Relaxed crystal structures

W4Mo3Te6S8 (P-6), relaxed in r2SCAN+rVV10:
{"group": "P-6", "cell": {"a": 6.268, "c": 13.906}, "sites": [["W", "1a", 0, 0, 0], ["W", "3j", 0.499, 0.0002, 0], ["S", "2i", "2/3", "1/3", 0.1137], ["S", "6l", 0.1684, 0.3335, 0.1132], ["Mo", "1b", 0, 0, 0.5], ["Mo", "1d", "1/3", "2/3", 0.5], ["Mo", "1f", "2/3", "1/3", 0.5], ["Te", "6l", 0.3344, 0.001, 0.3729]]}

W7Te6S8 (P-6), relaxed in r2SCAN+rVV10:
{"group": "P-6", "cell": {"a": 6.265, "c": 13.921}, "sites": [["W", "1a", 0, 0, 0], ["W", "3j", 0.499, 0.0002, 0], ["S", "2i", "2/3", "1/3", 0.1136], ["S", "6l", 0.1684, 0.3335, 0.1131], ["W", "1b", 0, 0, 0.5], ["W", "1d", "1/3", "2/3", 0.5], ["W", "1f", "2/3", "1/3", 0.5], ["Te", "6l", 0.3343, 0.0009, 0.3729]]}

W4Mo3Te6S8 (P-3), relaxed in r2SCAN+rVV10:
{"group": "P-3", "cell": {"a": 6.269, "c": 27.19}, "sites": [["W", "6g", 0.1674, 0.3335, 0.1154], ["W", "2d", "2/3", "1/3", 0.1154], ["S", "6g", 0.3333, 0.1661, 0.0575], ["S", "2d", "1/3", "2/3", 0.0575], ["S", "6g", 0.3333, 0.1654, 0.1733], ["S", "2d", "1/3", "2/3", 0.1735], ["Mo", "6g", 0.3334, 0.0002, 0.3712], ["Te", "6g", 0.6659, -0.0008, 0.3062], ["Te", "6g", 0.6665, -0.0002, 0.4362]]}

W4Mo3Te6S8 (R3), relaxed in r2SCAN+rVV10:
{"group": "R3", "cell": {"a": 8.787, "c": 20.52}, "sites": [["W", "3a", "2/3", "1/3", 0], ["W", "9b", 0.8219, 0.7628, 0.0003], ["Mo", "9b", 0.0798, 0.612, 0.0001], ["S", "3a", 0, 0, 0.0748], ["S", "3a", 0, 0, 0.9257], ["S", "9b", 0.4346, 0.2848, 0.0752], ["S", "9b", 0.4337, 0.2842, 0.9253], ["Te", "9b", 0.1409, 0.4222, 0.0897], ["Te", "9b", 0.1413, 0.4206, 0.9107]]}

W2TeS3 (R3m), relaxed in r2SCAN+rVV10:
{"group": "R3m", "cell": {"a": 6.501, "c": 19.798}, "sites": [["W", "3a", "2/3", "1/3", 0], ["W", "9b", 0.1721, 0.8279, -0.0009], ["Te", "3a", 0, 0, 0.0946], ["Te", "3a", 0, 0, 0.9038], ["S", "9b", 0.5, 0.5, 0.0773], ["S", "9b", 0.5017, 0.4983, 0.9216]]}

W3Te2S4 (Fmm2), relaxed in r2SCAN+rVV10:
{"group": "Fmm2", "cell": {"a": 13.493, "b": 9.868, "c": 5.68}, "sites": [["W", "4a", 0, 0, 0.342], ["W", "8c", 0, 0.1756, 0.8148], ["Te", "8d", 0.1369, 0, -0.0097], ["S", "16e", 0.1146, 0.1672, 0.4902]]}

W2TeS3 (Pm), relaxed in r2SCAN+rVV10:
{"group": "Pm", "cell": {"a": 5.611, "b": 3.26, "c": 6.84, "beta": 105.45}, "sites": [["W", "1b", 0.176, 0.5, 0], ["W", "1a", 0.6647, 0, 0.0022], ["Te", "1a", 0.099, 0, 0.2945], ["S", "1b", 0.5789, 0.5, 0.2341], ["S", "1a", 0.9279, 0, 0.7747], ["S", "1b", 0.4308, 0.5, 0.7658]]}

W2TeSeS2 (Pm), relaxed in r2SCAN+rVV10:
{"group": "Pm", "cell": {"a": 5.66, "b": 3.291, "c": 6.959, "beta": 103.16}, "sites": [["W", "1b", 0.176, 0.5, 0], ["W", "1a", 0.6692, 0, 0.0011], ["Te", "1a", 0.0856, 0, 0.286], ["S", "1b", 0.5675, 0.5, 0.222], ["S", "1a", 0.9434, 0, 0.7831], ["Se", "1b", 0.4387, 0.5, 0.7484]]}

W2TeSeS2 (Cm), relaxed in r2SCAN+rVV10:
{"group": "Cm", "cell": {"a": 11.361, "b": 6.585, "c": 7.553, "beta": 118.16}, "sites": [["W", "2a", 0.172, 0, 0], ["W", "2a", 0.6697, 0, 0.0021], ["W", "4b", 0.9108, 0.2546, -0.0003], ["Te", "2a", 0.0873, 0, 0.2809], ["Te", "2a", 0.9113, 0, 0.719], ["Se", "2a", 0.578, 0, 0.251], ["Se", "2a", 0.4225, 0, 0.7502], ["S", "4b", 0.3214, 0.2498, 0.2313], ["S", "4b", 0.1758, 0.252, 0.77]]}

W2TeSeS2 (Amm2), relaxed in r2SCAN+rVV10:
{"group": "Amm2", "cell": {"a": 26.795, "b": 9.878, "c": 5.697}, "sites": [["W", "2a", 0, 0, 0.333], ["W", "4d", 0, 0.1667, 0.833], ["Se", "4c", 0.0623, 0, -0.0013], ["Se", "8f", 0.0623, 0.1671, 0.5], ["W", "4c", 0.2494, 0, 0.6861], ["W", "8f", 0.2491, 0.1767, 0.1561], ["Te", "4c", 0.1812, 0, 0.3331], ["Te", "4c", 0.3176, 0, 0.3317], ["S", "8f", 0.1913, 0.1665, 0.8324], ["S", "8f", 0.307, 0.1673, 0.8331], ["W", "2b", 0.5, 0, 0.1141], ["W", "4e", 0.5, 0.1759, 0.585], ["Te", "4c", 0.4314, 0, 0.762], ["S", "8f", 0.4423, 0.1672, 0.2609]]}

W2TeS3 (Cm), relaxed in r2SCAN+rVV10:
{"group": "Cm", "cell": {"a": 13.321, "b": 3.261, "c": 5.611, "beta": 97.45}, "sites": [["W", "2a", 0, 0, 0], ["W", "2a", 0.5005, 0, 0.4874], ["Te", "2a", 0.6467, 0, 0.8717], ["S", "2a", 0.8821, 0, 0.2936], ["S", "2a", 0.1163, 0, 0.3626], ["S", "2a", 0.3879, 0, 0.7907]]}

W2TeSeS2 (Cm), relaxed in r2SCAN+rVV10:
{"group": "Cm", "cell": {"a": 13.404, "b": 3.295, "c": 5.654, "beta": 94.27}, "sites": [["W", "2a", 0, 0, 0], ["W", "2a", 0.4998, 0, 0.4927], ["Te", "2a", 0.6449, 0, 0.8548], ["Se", "2a", 0.8713, 0, 0.3094], ["S", "2a", 0.1117, 0, 0.3496], ["S", "2a", 0.3904, 0, 0.8096]]}
